Relaxed point defects in Ca3Al2Cu2S2O5 (I4/mmm)

Each is one defect in a periodic cell, named by the atoms that it adds and removes. Nearby atoms may have rearranged, and its site needn't be the most stable one. Unless it was free, the lattice is the bulk crystal's, which may come from another functional.

Ca in place of one O atom (Al18Ca28Cu18O44S18, charge +1, atomic moments summing to 0.6 μB), loosely relaxed in r2SCAN:
126
Lattice="11.1223 0 0 0 11.1223 0 5.5612 5.5612 12.7978" pbc="T T T"
Ca 5.576 5.573 0.041
Ca 5.575 9.255 0.045
Ca 5.497 1.854 0.124
O 11.157 4.008 0.145
O 11.136 7.415 0.062
O 11.156 10.826 0.146
Ca 10.239 1.856 1.018
Al 7.478 3.695 1.686
Al 7.426 7.413 1.73
Al 7.477 11.133 1.687
Al 3.758 3.73 1.775
Al 3.79 7.413 1.769
Al 11.168 7.414 1.847
Al 3.759 11.099 1.775
O 7.581 1.853 1.889
O 7.426 5.539 1.947
O 7.424 9.289 1.95
O 3.705 1.853 1.984
O 5.623 3.633 2.029
Al 11.264 3.98 1.959
O 3.841 5.57 2.035
O 1.957 7.414 2.015
O 9.25 7.416 1.997
O 3.843 9.257 2.032
Al 11.264 10.855 1.963
O 5.623 11.195 2.029
O 9.311 3.749 2.118
O 1.961 3.829 2.119
O 5.626 7.413 2.093
O 1.962 10.997 2.117
O 9.308 11.076 2.113
O 11.174 5.693 2.349
O 11.174 9.137 2.345
Ca 1.829 1.853 3.473
Ca 5.604 1.854 3.529
Ca 5.632 5.538 3.517
Ca 5.631 9.29 3.518
Ca 1.991 5.63 3.624
Ca 9.229 5.592 3.582
Ca 1.99 9.199 3.623
Ca 9.229 9.237 3.582
Ca 9.308 1.852 3.723
S 3.753 3.701 4.903
S 7.422 3.705 4.922
S 11.138 3.729 4.941
S 3.76 7.415 4.946
S 7.423 7.416 4.906
S 3.752 11.127 4.902
S 7.423 11.129 4.922
S 11.138 11.1 4.935
S 11.13 7.415 5.012
Cu 5.566 3.703 6.411
Cu 9.281 3.711 6.416
Cu 12.991 3.698 6.383
Cu 3.724 5.535 6.408
Cu 7.403 5.547 6.423
Cu 11.099 5.554 6.427
Cu 5.599 7.414 6.393
Cu 9.236 7.413 6.43
Cu 12.995 7.413 6.438
Cu 3.725 9.295 6.41
Cu 7.402 9.289 6.42
Cu 11.099 9.281 6.425
Cu 5.567 11.14 6.411
Cu 9.281 11.123 6.415
Cu 12.99 11.132 6.382
Cu 3.708 12.975 6.384
Cu 7.406 12.983 6.426
Cu 11.137 12.973 6.379
S 12.981 5.535 7.892
S 5.562 5.583 7.922
S 9.21 5.56 7.926
S 5.562 9.249 7.92
S 9.211 9.269 7.924
S 12.979 9.294 7.893
S 5.56 12.978 7.913
S 9.237 12.975 7.895
S 12.996 12.975 7.879
Ca 14.793 7.415 9.074
Ca 11.029 7.416 9.178
Ca 11.068 11.162 9.185
Ca 11.068 14.79 9.186
Ca 7.393 7.415 9.282
Ca 7.372 11.117 9.292
Ca 14.851 11.133 9.253
Ca 7.373 14.837 9.293
Ca 14.851 14.819 9.255
O 12.86 7.415 10.484
O 11.07 5.512 10.607
O 11.07 9.319 10.608
O 12.963 11.157 10.647
O 12.962 14.795 10.641
O 14.806 5.596 10.691
O 14.806 9.235 10.693
O 9.209 11.129 10.739
O 11.095 12.976 10.659
O 9.209 14.823 10.74
O 7.374 5.611 10.796
O 9.26 7.415 10.77
O 7.373 9.221 10.795
O 5.538 11.128 10.759
O 7.401 12.976 10.816
O 14.826 12.976 10.81
O 5.539 14.823 10.76
Al 12.863 5.465 10.854
Al 12.864 9.364 10.854
Al 9.278 5.537 10.988
Al 9.277 9.293 10.987
Al 9.28 12.976 11.001
Al 12.939 12.978 10.96
Al 5.554 12.977 11.068
Al 5.538 5.526 11.167
Al 5.538 9.302 11.167
O 5.485 7.415 11.279
Ca 14.26 7.412 12.038
Ca 7.633 7.412 12.646
O 12.907 5.563 12.67
O 12.907 9.263 12.67
O 12.911 12.978 12.745
O 9.321 9.28 12.778
Ca 7.5 11.178 12.753
Ca 14.801 11.185 12.762
O 9.371 12.974 12.783
Ca 7.499 14.775 12.761
Ca 14.805 14.768 12.779
O 9.322 16.673 12.778

Ca in place of one S atom (Al18Ca28Cu18O45S17, charge +2), loosely relaxed in r2SCAN:
126
Lattice="11.1223 0 0 0 11.1223 0 5.5612 5.5612 12.7978" pbc="T T T"
Ca 5.561 1.855 0.035
O 11.121 3.56 0.025
Ca 1.856 5.561 0.031
Ca 9.268 5.561 0.034
O 11.121 7.561 0.025
Ca 5.561 9.267 0.031
O 3.561 11.123 0.025
O 7.562 11.123 0.024
Al 3.733 3.732 1.727
Al 7.39 3.732 1.727
Al 3.733 7.39 1.728
Al 7.39 7.39 1.728
Al 11.123 11.123 1.695
Al 11.122 3.666 1.794
Al 11.123 7.455 1.794
Al 3.667 11.122 1.794
Al 7.456 11.122 1.794
O 3.725 1.862 2.013
O 7.397 1.862 2.014
O 1.862 3.724 2.012
O 5.561 3.704 2.039
O 9.26 3.724 2.014
O 3.705 5.561 2.039
O 7.418 5.561 2.039
O 11.123 5.56 2.018
O 1.862 7.396 2.013
O 5.561 7.417 2.04
O 9.261 7.396 2.013
O 3.725 9.26 2.013
O 7.397 9.261 2.013
O 5.561 11.122 2.017
O 11.123 1.8 2.33
O 11.122 9.322 2.329
O 1.8 11.122 2.33
O 9.322 11.122 2.329
Ca 5.561 1.86 3.513
Ca 2.03 2.03 3.508
Ca 9.092 2.03 3.507
Ca 1.861 5.56 3.512
Ca 5.561 5.561 3.503
Ca 9.263 5.561 3.513
Ca 2.031 9.091 3.507
Ca 9.091 9.09 3.506
Ca 5.561 9.262 3.513
Ca 11.118 11.119 4.28
S 3.727 3.728 4.922
S 7.393 3.728 4.923
S 3.728 7.393 4.923
S 7.393 7.393 4.923
S 7.487 11.124 4.95
S 11.122 3.637 4.952
S 11.123 7.487 4.95
S 3.637 11.122 4.952
Cu 5.557 3.706 6.423
Cu 9.266 3.717 6.417
Cu 12.979 3.713 6.418
Cu 3.706 5.557 6.423
Cu 7.417 5.558 6.425
Cu 11.127 5.564 6.354
Cu 5.558 7.417 6.425
Cu 9.265 7.406 6.416
Cu 12.983 7.407 6.419
Cu 3.717 9.266 6.417
Cu 7.406 9.266 6.415
Cu 11.118 9.377 6.448
Cu 5.564 11.127 6.353
Cu 9.377 11.118 6.449
Cu 12.862 11.115 6.443
Cu 11.116 12.862 6.444
Cu 3.714 12.979 6.418
Cu 7.407 12.983 6.419
S 5.562 5.561 7.895
S 9.288 5.561 7.905
S 12.96 5.56 7.905
S 9.246 9.246 7.92
S 12.998 9.245 7.92
S 5.562 9.287 7.905
S 5.561 12.96 7.905
S 9.245 12.999 7.919
S 12.998 12.998 7.917
Ca 7.411 7.411 9.239
Ca 14.835 7.411 9.238
Ca 11.123 11.123 9.21
Ca 7.411 14.836 9.239
Ca 14.835 14.835 9.238
Ca 11.123 7.398 9.293
Ca 7.398 11.123 9.293
Ca 14.846 11.123 9.292
Ca 11.123 14.847 9.292
O 7.408 5.562 10.726
O 14.838 5.561 10.725
O 5.561 7.408 10.726
O 11.123 9.273 10.699
O 9.273 11.123 10.699
O 12.973 11.123 10.701
O 11.123 12.973 10.7
O 5.561 14.837 10.725
O 9.257 7.41 10.758
O 12.989 7.41 10.758
O 7.41 9.258 10.76
O 14.836 9.257 10.757
O 7.41 12.989 10.759
O 14.835 12.989 10.756
O 9.257 14.836 10.758
O 12.989 14.835 10.758
O 11.123 5.561 10.862
O 5.561 11.123 10.862
Al 5.562 5.561 10.973
Al 9.261 5.562 11.038
Al 12.984 5.562 11.038
Al 5.561 9.262 11.039
Al 9.282 9.282 10.977
Al 12.964 9.282 10.976
Al 5.561 12.984 11.039
Al 9.282 12.964 10.977
Al 12.964 12.964 10.978
Ca 7.465 7.465 12.598
Ca 14.78 7.465 12.599
Ca 7.465 14.78 12.597
Ca 14.781 14.78 12.598
Ca 11.123 11.122 12.671
O 5.562 5.561 12.775
O 9.294 9.293 12.759
O 12.953 9.293 12.759
O 9.293 12.952 12.759
O 12.953 12.952 12.76

Ca in place of one S atom (Al18Ca28Cu18O45S17, charge +4), relaxed in r2SCAN:
126
Lattice="11.1223 0 0 0 11.1223 0 5.5612 5.5612 12.7978" pbc="T T T"
Ca 5.56 1.853 0.039
O 11.12 3.565 0.027
Ca 1.853 5.56 0.036
Ca 9.269 5.56 0.039
O 11.122 7.556 0.028
Ca 5.561 9.268 0.036
O 3.563 11.121 0.027
O 7.554 11.122 0.028
O 11.124 11.12 0.025
Al 3.734 3.734 1.711
Al 7.387 3.733 1.712
Al 3.734 7.386 1.712
Al 7.387 7.387 1.713
Al 11.121 3.672 1.793
Al 11.121 7.447 1.794
Al 3.672 11.121 1.794
Al 7.447 11.121 1.794
Al 11.121 11.121 1.754
O 3.727 1.863 1.995
O 7.392 1.863 1.998
O 1.863 3.727 1.995
O 5.56 3.708 2.027
O 9.257 3.727 1.998
O 3.708 5.56 2.027
O 7.412 5.56 2.026
O 1.863 7.391 1.997
O 5.56 7.411 2.026
O 9.257 7.393 1.997
O 3.728 9.257 1.996
O 7.392 9.257 1.997
O 11.121 5.56 2.052
O 5.559 11.121 2.052
O 11.122 1.803 2.373
O 11.122 9.317 2.375
O 1.803 11.121 2.376
O 9.316 11.12 2.37
Ca 5.56 1.881 3.487
Ca 2.038 2.038 3.467
Ca 9.085 2.035 3.468
Ca 1.881 5.56 3.487
Ca 5.56 5.561 3.491
Ca 9.239 5.56 3.488
Ca 2.039 9.081 3.467
Ca 9.083 9.084 3.468
Ca 5.56 9.239 3.487
Ca 11.128 11.118 4.464
S 11.123 3.613 4.928
S 3.733 3.733 4.905
S 7.391 3.732 4.906
S 3.732 7.391 4.907
S 7.39 7.391 4.91
S 11.123 7.512 4.928
S 3.612 11.123 4.927
S 7.511 11.123 4.928
Cu 11.127 5.564 6.348
Cu 5.562 11.127 6.348
Cu 5.56 3.736 6.422
Cu 9.215 3.79 6.407
Cu 13.034 3.791 6.404
Cu 3.736 5.559 6.423
Cu 7.387 5.557 6.42
Cu 9.214 7.329 6.407
Cu 13.038 7.332 6.407
Cu 5.558 7.387 6.421
Cu 3.79 9.214 6.408
Cu 7.329 9.215 6.407
Cu 3.791 13.036 6.404
Cu 7.332 13.037 6.407
Cu 11.126 9.096 6.539
Cu 9.099 11.126 6.537
Cu 13.15 11.126 6.536
Cu 11.126 13.146 6.533
S 9.268 9.268 7.828
S 12.979 9.269 7.833
S 9.27 12.979 7.832
S 12.979 12.979 7.832
S 5.563 5.562 7.903
S 9.29 5.561 7.909
S 12.958 5.561 7.909
S 5.562 9.29 7.909
S 5.562 12.957 7.909
Ca 11.123 11.123 9.246
Ca 7.396 7.396 9.257
Ca 11.123 7.378 9.325
Ca 14.849 7.396 9.258
Ca 7.377 11.123 9.324
Ca 14.867 11.123 9.325
Ca 7.396 14.85 9.258
Ca 11.123 14.868 9.325
Ca 14.85 14.851 9.258
O 7.404 5.562 10.744
O 14.841 5.562 10.746
O 5.561 7.404 10.745
O 9.253 7.411 10.736
O 12.991 7.411 10.737
O 7.411 9.254 10.737
O 11.123 9.27 10.675
O 14.834 9.253 10.736
O 9.27 11.123 10.674
O 12.975 11.123 10.676
O 7.411 12.992 10.737
O 11.123 12.976 10.675
O 14.834 12.993 10.737
O 5.561 14.841 10.745
O 9.253 14.834 10.736
O 12.991 14.834 10.737
O 11.122 5.562 10.873
O 5.561 11.123 10.873
Al 5.561 5.561 11.019
Al 9.256 5.561 11.045
Al 12.988 5.561 11.046
Al 5.561 9.256 11.045
Al 9.283 9.284 10.977
Al 12.962 9.283 10.978
Al 5.561 12.989 11.046
Al 9.283 12.962 10.978
Al 12.962 12.962 10.979
Ca 7.465 7.465 12.606
Ca 14.778 7.465 12.608
Ca 7.465 14.778 12.605
Ca 14.778 14.779 12.607
O 9.297 9.297 12.748
O 12.948 9.296 12.749
Ca 11.123 11.121 12.716
O 9.296 12.947 12.749
O 12.948 12.948 12.75

Ca in place of one S atom (Al18Ca28Cu18O45S17, charge -2), loosely relaxed in r2SCAN:
126
Lattice="11.1223 0 0 0 11.1223 0 5.5612 5.5612 12.7978" pbc="T T T"
O 7.451 0.188 0.008
O 7.543 3.595 0.007
O 10.939 3.708 0.009
O 0.047 7.583 0.044
O 0.096 11.008 0.022
O 3.512 11.084 0.048
Ca 9.293 1.84 0.068
Al 3.723 3.719 1.748
Al 3.778 7.342 1.71
Al 7.402 7.395 1.743
Al 7.432 3.694 1.766
Al 11.091 3.727 1.765
Al 11.128 7.428 1.806
Al 3.689 11.118 1.807
Al 11.155 11.084 1.79
Al 7.403 11.155 1.763
O 3.789 9.218 1.949
O 11.14 1.836 1.99
O 3.675 1.867 2.007
O 1.831 3.738 1.967
O 5.58 3.68 1.995
O 7.44 5.541 2.002
O 11.096 5.582 1.979
O 1.906 7.329 1.955
O 9.255 7.441 1.999
O 7.385 9.288 1.956
O 9.29 11.101 2.014
O 5.542 11.151 1.952
O 7.424 1.858 2.102
O 9.268 3.701 2.105
O 3.746 5.536 2.054
O 5.583 7.375 2.05
O 11.174 9.268 2.288
O 1.843 11.069 2.293
Ca 2.117 9.004 3.304
Ca 1.87 1.919 3.488
Ca 5.553 1.855 3.479
Ca 9.251 1.878 3.475
Ca 1.87 5.531 3.493
Ca 5.592 5.527 3.503
Ca 9.271 5.564 3.485
Ca 9.199 9.242 3.49
Ca 5.591 9.251 3.479
S 11.277 7.391 4.741
S 3.734 10.96 4.721
S 3.746 3.73 4.835
S 11.089 3.836 4.818
S 7.384 7.364 4.816
S 7.275 11.171 4.789
S 7.416 3.705 4.902
S 3.761 7.362 4.917
Ca 11.934 10.294 5.123
Cu 9.367 11.207 5.724
Cu 11.038 12.844 5.748
Cu 12.979 3.173 6.1
Cu 9.373 7.256 6.07
Cu 7.884 9.272 6.091
Cu 3.861 12.829 6.069
Cu 9.346 3.63 6.431
Cu 5.588 3.679 6.38
Cu 3.632 5.475 6.406
Cu 7.442 5.527 6.387
Cu 11.227 5.511 6.408
Cu 5.651 7.494 6.393
Cu 12.943 7.475 6.415
Cu 3.655 9.319 6.415
Cu 5.648 11.013 6.411
Cu 7.502 12.915 6.435
Cu 10.266 9.358 6.819
Cu 12.892 11.917 6.853
S 12.791 9.473 7.676
S 5.549 5.576 7.85
S 9.285 5.645 7.833
S 5.474 12.96 7.822
S 12.978 5.612 7.906
S 5.531 9.264 7.897
S 9.247 13.008 7.971
S 9.119 9.27 8.617
S 12.975 13.145 8.604
Ca 14.831 7.419 9.249
Ca 7.408 14.838 9.219
Ca 7.353 7.406 9.319
Ca 11.066 7.438 9.322
Ca 7.36 11.171 9.321
Ca 11.075 11.175 9.332
Ca 14.807 11.187 9.314
Ca 11.077 14.893 9.326
Ca 14.843 14.892 9.314
O 12.972 7.436 10.633
O 14.813 9.28 10.626
O 7.39 5.554 10.685
O 5.569 14.849 10.686
O 11.079 5.607 10.838
O 14.841 5.587 10.786
O 5.537 7.409 10.808
O 5.519 11.168 10.813
O 7.386 13.015 10.77
O 9.23 14.864 10.776
O 9.213 7.395 10.93
O 7.322 9.297 10.941
O 11.149 9.271 10.882
O 12.971 11.098 10.865
O 9.24 11.171 10.862
O 11.074 13.011 10.86
O 14.85 13.031 10.931
O 12.953 14.925 10.948
Al 5.564 5.557 11.04
Al 12.97 5.628 11.049
Al 5.497 9.284 11.048
Al 9.233 9.284 10.985
Al 12.996 9.253 11.042
Al 9.245 13.001 11.011
Al 12.963 13.014 10.978
Al 9.216 5.578 11.08
Al 5.548 13.023 11.074
Ca 11.122 11.124 12.646
Ca 7.436 7.505 12.734
Ca 7.447 14.794 12.657
Ca 14.742 14.808 12.737
Ca 11.085 7.459 12.783
O 9.267 9.307 12.791
Ca 7.437 11.115 12.763
Ca 14.786 11.169 12.784
O 9.255 12.985 12.776
O 12.933 12.965 12.785
Ca 11.134 14.808 12.765

Ca in place of one S atom (Al18Ca28Cu18O45S17, charge -4), relaxed in r2SCAN:
126
Lattice="11.1223 0 0 0 11.1223 0 5.5612 5.5612 12.7978" pbc="T T T"
O 11.072 0.04 0.031
O 7.333 0.107 0.005
O 7.555 3.53 0.025
O 3.712 3.654 0.023
O 10.988 3.781 0.008
O 7.477 7.447 0.02
Ca 9.272 9.264 0.049
Ca 1.857 1.849 0.067
Ca 9.315 1.804 0.109
Al 3.714 7.407 1.734
Al 11.133 7.353 1.744
Al 3.762 11.101 1.746
Al 3.711 3.694 1.776
Al 7.437 3.675 1.771
Al 11.109 3.735 1.777
Al 7.427 7.415 1.772
O 11.141 9.191 1.809
O 1.926 11.098 1.805
Al 7.384 11.126 1.777
O 11.135 1.891 1.944
O 9.23 11.11 1.942
Al 11.146 11.1 1.879
O 3.707 1.837 2.041
O 1.853 3.713 1.998
O 5.582 3.695 1.988
O 7.423 5.539 1.963
O 3.726 5.56 1.972
O 1.872 7.369 2.035
O 5.563 7.397 1.968
O 9.281 7.408 2.05
O 3.747 9.243 2.047
O 7.414 9.269 2.025
O 7.411 1.846 2.099
O 9.263 3.702 2.096
O 11.118 5.552 2.081
O 5.565 11.118 2.087
Ca 1.88 9.232 3.278
Ca 9.288 1.825 3.439
Ca 5.572 5.548 3.44
Ca 1.81 1.801 3.51
Ca 5.552 1.863 3.475
Ca 1.869 5.569 3.48
Ca 9.252 5.561 3.474
Ca 5.553 9.251 3.487
Ca 9.35 9.305 3.489
S 3.796 3.775 4.721
S 7.339 7.32 4.73
S 11.041 3.907 4.753
S 11.274 7.498 4.824
S 3.628 10.97 4.824
S 7.214 11.215 4.769
S 7.412 3.71 4.884
S 3.744 7.381 4.87
Ca 11.975 10.357 5.684
Cu 9.251 11.318 5.726
Cu 10.833 13.019 5.738
Cu 7.556 9.266 5.913
Cu 12.999 3.73 5.999
Cu 9.258 7.234 6.011
Cu 3.885 12.965 6.011
Cu 5.602 3.689 6.369
Cu 3.746 5.548 6.358
Cu 7.402 5.521 6.381
Cu 11.148 5.564 6.393
Cu 5.619 7.448 6.365
Cu 12.983 7.417 6.429
Cu 3.716 9.255 6.427
Cu 5.598 11.074 6.424
Cu 9.261 3.644 6.522
Cu 7.536 12.955 6.491
Cu 9.773 9.38 6.703
Cu 12.818 12.615 6.664
S 13.011 5.451 7.807
S 9.262 5.644 7.826
S 5.65 9.234 7.841
S 5.48 12.977 7.822
S 5.567 5.55 7.892
S 13.01 9.223 7.943
S 9.193 13.044 8.204
S 9.232 9.253 8.709
S 12.978 12.955 8.708
Ca 11.133 7.418 9.289
Ca 14.835 7.402 9.26
Ca 7.419 11.137 9.301
Ca 14.825 11.091 9.286
Ca 7.398 14.836 9.303
Ca 11.11 14.811 9.295
Ca 14.832 14.813 9.343
Ca 7.412 7.397 9.358
Ca 11.091 11.13 9.409
O 11.138 5.555 10.641
O 5.559 11.098 10.648
O 14.828 5.562 10.742
O 5.547 7.407 10.747
O 12.986 7.391 10.674
O 14.839 9.248 10.685
O 9.254 14.862 10.748
O 7.409 5.549 10.817
O 7.373 12.988 10.755
O 5.559 14.828 10.815
O 9.273 7.352 10.909
O 7.365 9.247 10.945
O 11.174 9.243 10.945
O 14.882 12.963 10.893
O 12.985 14.871 10.91
Al 12.97 5.576 11.041
Al 9.262 9.239 11.034
Al 5.536 9.265 11.047
O 9.247 11.15 10.974
O 12.992 11.062 10.98
Al 9.228 13.01 11.025
O 11.089 12.986 10.976
Al 12.996 12.973 11.033
Al 9.302 5.545 11.053
Al 5.543 5.569 11.073
Al 13.018 9.213 11.069
Al 5.565 12.937 11.051
Ca 11.117 11.113 12.723
Ca 11.101 7.449 12.767
Ca 7.469 11.087 12.76
Ca 14.782 11.137 12.764
O 5.622 12.789 12.794
O 9.146 13.098 12.796
Ca 11.149 14.765 12.751
Ca 7.379 14.856 12.772
O 9.458 16.6 12.795

Ca in place of one S atom (Al18Ca28Cu18O45S17, charge +1, atomic moments summing to 0.6 μB), loosely relaxed in r2SCAN:
126
Lattice="11.1223 0 0 0 11.1223 0 5.5612 5.5612 12.7978" pbc="T T T"
O 3.561 0.012 0.025
Ca 5.564 1.851 0.045
O 11.131 3.556 0.025
Ca 1.853 5.565 0.042
Ca 9.271 5.556 0.045
O 11.109 7.56 0.026
Ca 5.555 9.268 0.042
O 7.564 11.113 0.026
Al 3.733 3.733 1.736
Al 7.391 3.73 1.733
Al 3.728 7.393 1.736
Al 7.388 7.388 1.737
Al 11.124 11.12 1.693
Al 11.124 3.662 1.796
Al 11.121 7.457 1.797
Al 3.664 11.123 1.797
Al 7.459 11.12 1.797
O 3.728 1.864 2.02
O 7.399 1.862 2.013
O 1.865 3.723 2.019
O 5.562 3.704 2.047
O 9.26 3.722 2.013
O 3.703 5.562 2.047
O 7.417 5.559 2.048
O 11.123 5.559 1.989
O 1.86 7.401 2.015
O 5.559 7.418 2.048
O 9.257 7.392 2.02
O 3.721 9.261 2.015
O 7.397 9.256 2.02
O 5.562 11.121 1.989
O 11.123 1.805 2.307
O 11.118 9.315 2.301
O 1.806 11.126 2.301
O 9.316 11.121 2.306
Ca 5.565 1.853 3.517
Ca 2.026 2.019 3.513
Ca 9.102 2.02 3.536
Ca 1.853 5.564 3.516
Ca 5.56 5.562 3.509
Ca 9.27 5.556 3.518
Ca 2.008 9.114 3.543
Ca 9.102 9.094 3.513
Ca 5.557 9.269 3.517
Ca 11.09 11.149 4.266
S 3.731 3.731 4.923
S 7.4 3.724 4.936
S 11.133 3.688 4.917
S 3.723 7.402 4.934
S 7.392 7.392 4.929
S 11.113 7.416 4.918
S 3.707 11.135 4.916
S 7.438 11.115 4.92
Cu 12.876 11.071 6.348
Cu 5.557 3.693 6.428
Cu 9.289 3.697 6.426
Cu 12.965 3.692 6.41
Cu 3.694 5.558 6.426
Cu 7.429 5.559 6.43
Cu 11.13 5.555 6.372
Cu 5.558 7.428 6.429
Cu 9.289 7.426 6.415
Cu 12.968 7.424 6.427
Cu 3.7 9.291 6.424
Cu 7.429 9.287 6.414
Cu 11.172 9.366 6.352
Cu 5.569 11.129 6.37
Cu 9.37 11.167 6.385
Cu 11.077 12.878 6.378
Cu 3.695 12.962 6.411
Cu 7.428 12.969 6.429
S 5.562 5.561 7.897
S 9.287 5.566 7.913
S 12.961 5.553 7.912
S 5.569 9.288 7.911
S 9.266 9.261 7.895
S 5.556 12.96 7.913
S 12.983 12.978 7.891
S 13.02 9.224 7.982
S 9.219 13.026 7.996
Ca 7.418 7.419 9.234
Ca 14.834 7.411 9.246
Ca 11.123 11.122 9.174
Ca 14.825 14.826 9.234
Ca 11.127 7.404 9.289
Ca 7.403 11.126 9.292
Ca 14.84 11.119 9.289
Ca 7.409 14.836 9.25
Ca 11.12 14.84 9.291
O 7.407 5.565 10.726
O 14.837 5.558 10.723
O 5.563 7.407 10.724
O 11.12 9.276 10.705
O 9.275 11.12 10.707
O 12.969 11.124 10.706
O 11.124 12.97 10.708
O 5.557 14.837 10.725
O 9.258 7.412 10.758
O 12.987 7.405 10.782
O 7.412 9.258 10.761
O 14.839 9.257 10.781
O 7.404 12.987 10.786
O 14.832 12.987 10.759
O 9.257 14.84 10.785
O 12.987 14.832 10.761
O 11.123 5.561 10.862
O 5.56 11.122 10.861
Al 5.56 5.561 10.972
Al 9.261 5.564 11.041
Al 12.983 5.559 11.041
Al 5.563 9.261 11.041
Al 9.283 9.282 10.982
Al 12.964 9.28 10.973
Al 5.558 12.983 11.041
Al 9.279 12.965 10.974
Al 12.962 12.962 10.983
Ca 7.462 7.461 12.609
Ca 14.778 7.465 12.617
Ca 7.466 14.778 12.62
Ca 14.782 14.781 12.609
Ca 11.121 11.122 12.65
O 5.559 5.561 12.771
O 9.293 9.291 12.765
O 12.946 9.298 12.762
O 9.298 12.947 12.764
O 12.953 12.951 12.766

Ca in place of one S atom (Al18Ca28Cu18O45S17, charge -1, atomic moments summing to 0.6 μB), loosely relaxed in r2SCAN:
126
Lattice="11.1223 0 0 0 11.1223 0 5.5612 5.5612 12.7978" pbc="T T T"
O 7.418 0.167 0.008
O 10.96 3.726 0.006
O 11.131 7.589 0.039
O 0.112 10.998 0.035
O 3.519 11.119 0.04
Ca 9.27 1.859 0.067
Al 3.726 3.734 1.729
Al 3.797 7.323 1.702
Al 7.386 7.394 1.729
Al 7.415 3.707 1.766
Al 11.088 3.734 1.765
Al 11.109 7.441 1.8
Al 3.678 11.135 1.801
Al 11.151 11.09 1.798
Al 7.393 11.157 1.765
O 1.904 7.325 1.917
O 3.793 9.219 1.915
O 11.139 1.842 2.01
O 3.668 1.884 2.002
O 5.572 3.681 2.024
O 1.829 3.755 1.957
O 7.439 5.549 2.029
O 11.084 5.596 2.002
O 9.237 7.452 1.998
O 7.368 9.292 1.952
O 9.283 11.104 2.025
O 5.529 11.161 1.986
O 7.422 1.863 2.09
O 9.26 3.702 2.088
O 3.741 5.534 2.095
O 5.587 7.381 2.098
O 11.173 9.273 2.323
O 1.842 11.07 2.329
Ca 2.144 8.974 3.289
Ca 5.553 1.858 3.494
Ca 9.245 1.88 3.496
Ca 1.873 1.962 3.507
Ca 1.859 5.541 3.497
Ca 5.59 5.531 3.522
Ca 9.262 5.57 3.497
Ca 9.163 9.247 3.509
Ca 5.583 9.264 3.493
S 11.098 3.828 4.837
S 11.234 7.432 4.799
S 3.703 11.002 4.784
S 7.3 11.149 4.834
S 3.705 3.709 4.908
S 7.411 3.714 4.917
S 3.758 7.361 4.935
S 7.411 7.421 4.911
Ca 11.939 10.326 4.949
Cu 9.408 11.166 5.793
Cu 11.083 12.838 5.789
Cu 9.39 7.195 6.148
Cu 3.921 12.844 6.138
Cu 12.996 3.176 6.305
Cu 7.926 9.256 6.309
Cu 9.347 3.632 6.417
Cu 5.598 3.692 6.4
Cu 3.629 5.48 6.426
Cu 7.424 5.527 6.407
Cu 11.258 5.462 6.431
Cu 5.629 7.49 6.424
Cu 12.945 7.467 6.406
Cu 3.652 9.311 6.407
Cu 5.673 10.993 6.43
Cu 7.496 12.906 6.418
Cu 10.459 9.312 6.792
Cu 12.924 11.785 6.818
S 12.785 9.461 7.651
S 5.54 5.58 7.866
S 9.277 5.605 7.865
S 12.973 5.632 7.932
S 5.492 9.271 7.927
S 5.513 12.967 7.86
S 9.247 13 7.926
S 9.063 9.225 8.442
S 13.017 13.186 8.462
Ca 11.071 11.173 9.239
Ca 7.411 14.834 9.221
Ca 7.349 7.4 9.308
Ca 11.067 7.439 9.304
Ca 14.819 7.427 9.266
Ca 7.362 11.166 9.299
Ca 14.805 11.179 9.304
Ca 11.078 14.886 9.305
Ca 14.845 14.895 9.308
O 7.392 5.554 10.687
O 12.961 7.439 10.657
O 14.807 9.285 10.656
O 5.569 14.848 10.688
O 11.072 5.605 10.824
O 14.837 5.581 10.805
O 5.542 7.41 10.818
O 11.13 9.284 10.791
O 12.958 11.112 10.788
O 5.521 11.174 10.809
O 9.241 11.155 10.757
O 7.394 13.007 10.792
O 11.086 13.004 10.758
O 9.236 14.852 10.793
O 9.212 7.413 10.885
O 7.334 9.299 10.893
Al 9.231 9.289 10.949
Al 12.955 13.013 10.949
O 14.831 13.031 10.892
O 12.946 14.913 10.904
Al 12.959 5.624 11.045
Al 5.499 9.291 11.043
Al 12.981 9.264 11.011
Al 9.261 12.983 10.989
Al 5.564 5.557 11.054
Al 9.217 5.585 11.068
Al 5.538 13.024 11.066
Ca 11.128 11.117 12.584
Ca 7.448 14.795 12.635
Ca 7.424 7.509 12.738
Ca 14.738 14.819 12.738
Ca 11.081 7.454 12.783
O 13.037 9.209 12.789
O 9.288 9.343 12.761
Ca 7.418 11.12 12.762
Ca 14.788 11.167 12.783
O 9.337 12.908 12.758
O 12.897 12.949 12.762
Ca 11.126 14.825 12.763
